Relaxed surfaces of SrScHf2YN5 (R3m)

Miller indices refer to the conventional cell with roughly a = 3.3 Å, c = 41.6 Å. A slab's termination, or an adsorbate's site, needn't be the most stable one. Unless it was free, the lattice is the bulk crystal's, which may come from another functional.

A (0001) slab (4 Hf, 10 N, 2 Sc, 2 Sr and 2 Y atoms), relaxed in RPBE with the first 14 atoms held:
20
Lattice="3.328 0 0 0 5.7643 0 0 0 29.5273" pbc="T T F"
Hf 1.664 0.961 10.668
Hf 0 3.843 10.668
N 0 0 11.963
N 1.664 2.882 11.963
Y 0 1.921 13.492
Y 1.664 4.804 13.492
N 1.664 0.961 14.934
N 0 3.843 14.934
Sc 0 0 16.187
Sc 1.664 2.882 16.187
N 0 1.921 17.559
N 1.664 4.804 17.559
Hf 1.664 0.961 18.854
Hf 0 3.843 18.854
Sr 0 0.091 7.882
N 1.664 4.864 9.533
N 0 1.873 9.652
N 0 0.049 19.872
N 1.664 2.822 19.99
Sr 0 1.83 21.643

A (0001) slab (4 Hf, 10 N, 2 Sc, 2 Sr and 2 Y atoms), relaxed in RPBE with the first 15 atoms held:
20
Lattice="3.328 0 0 0 5.7643 0 0 0 29.5273" pbc="T T F"
Sr 0 0.091 6.632
N 1.664 4.864 8.283
N 0 1.873 8.402
Hf 1.664 0.961 9.418
Hf 0 3.843 9.418
N 0 0 10.713
N 1.664 2.882 10.713
Y 0 1.921 12.242
Y 1.664 4.804 12.242
N 1.664 0.961 13.684
N 0 3.843 13.684
Sc 0 0 14.937
Sc 1.664 2.882 14.937
N 0 1.921 16.309
N 1.664 4.804 16.309
Hf 1.664 0.941 17.579
Hf 0 3.89 17.723
N 0 0.05 18.645
N 1.664 2.826 18.775
Sr 0 1.787 20.429

A (0001) slab with O added as an adsorbate (8 Hf, 20 N, 1 O, 4 Sc, 4 Sr and 4 Y atoms), relaxed in RPBE with the first 30 atoms held:
41
Lattice="3.328 5.7643 0 -3.328 5.7643 0 0 0 29.5273" pbc="T T F"
Sr 0 1.83 6.635
Sr 0 7.594 6.635
N -1.664 8.586 8.288
N 1.664 8.586 8.288
N 0 0.049 8.405
N 0 5.814 8.405
Hf 0 3.843 9.424
Hf -1.664 6.725 9.424
Hf 1.664 6.725 9.424
Hf 0 9.607 9.424
N 0 1.921 10.718
N -1.664 4.804 10.718
N 1.664 4.804 10.718
N 0 7.686 10.718
Sc 0 0 12.09
Sc -1.664 2.882 12.09
Sc 1.664 2.882 12.09
Sc 0 5.764 12.09
N 0 3.843 13.343
N -1.664 6.725 13.343
N 1.664 6.725 13.343
N 0 9.607 13.343
Y 0 1.921 14.785
Y -1.664 4.804 14.785
Y 1.664 4.804 14.785
Y 0 7.686 14.785
N 0 0 16.314
N -1.664 2.882 16.314
N 1.664 2.882 16.314
N 0 5.764 16.314
Hf -1.664 6.744 17.676
Hf 1.663 6.735 17.661
Hf -0.001 3.823 17.771
Hf 0.003 9.588 17.778
N -0.006 1.888 18.646
N 0.007 7.649 18.649
N 1.664 4.825 18.702
N -1.663 4.853 18.729
Sr -0.026 0.205 20.665
Sr 0.001 5.922 20.656
O -1.673 6.082 21.979

A (0001) slab with O added as an adsorbate (8 Hf, 20 N, 1 O, 4 Sc, 4 Sr and 4 Y atoms), relaxed in RPBE with the first 30 atoms held:
41
Lattice="3.328 5.7643 0 -3.328 5.7643 0 0 0 29.5273" pbc="T T F"
Sr 0 0.091 6.632
Sr 0 5.855 6.632
N -1.664 4.864 8.283
N 1.664 4.864 8.283
N 0 1.873 8.402
N 0 7.637 8.402
Hf 0 3.843 9.418
Hf -1.664 6.725 9.418
Hf 1.664 6.725 9.418
Hf 0 9.607 9.418
N 0 0 10.713
N -1.664 2.882 10.713
N 1.664 2.882 10.713
N 0 5.764 10.713
Y 0 1.921 12.242
Y -1.664 4.804 12.242
Y 1.664 4.804 12.242
Y 0 7.686 12.242
N 0 3.843 13.684
N -1.664 6.725 13.684
N 1.664 6.725 13.684
N 0 9.607 13.684
Sc 0 0 14.937
Sc -1.664 2.882 14.937
Sc 1.664 2.882 14.937
Sc 0 5.764 14.937
N 0 1.921 16.309
N -1.664 4.804 16.309
N 1.664 4.804 16.309
N 0 7.686 16.309
Hf -1.663 6.71 17.653
Hf 1.664 6.702 17.667
Hf -0.001 3.861 17.777
Hf 0.001 9.626 17.773
N 0.006 0.031 18.643
N -0.006 5.798 18.645
N -1.664 8.623 18.701
N 1.664 8.594 18.728
Sr 0.021 1.72 20.66
Sr -0.005 7.512 20.655
O 1.67 7.355 21.976
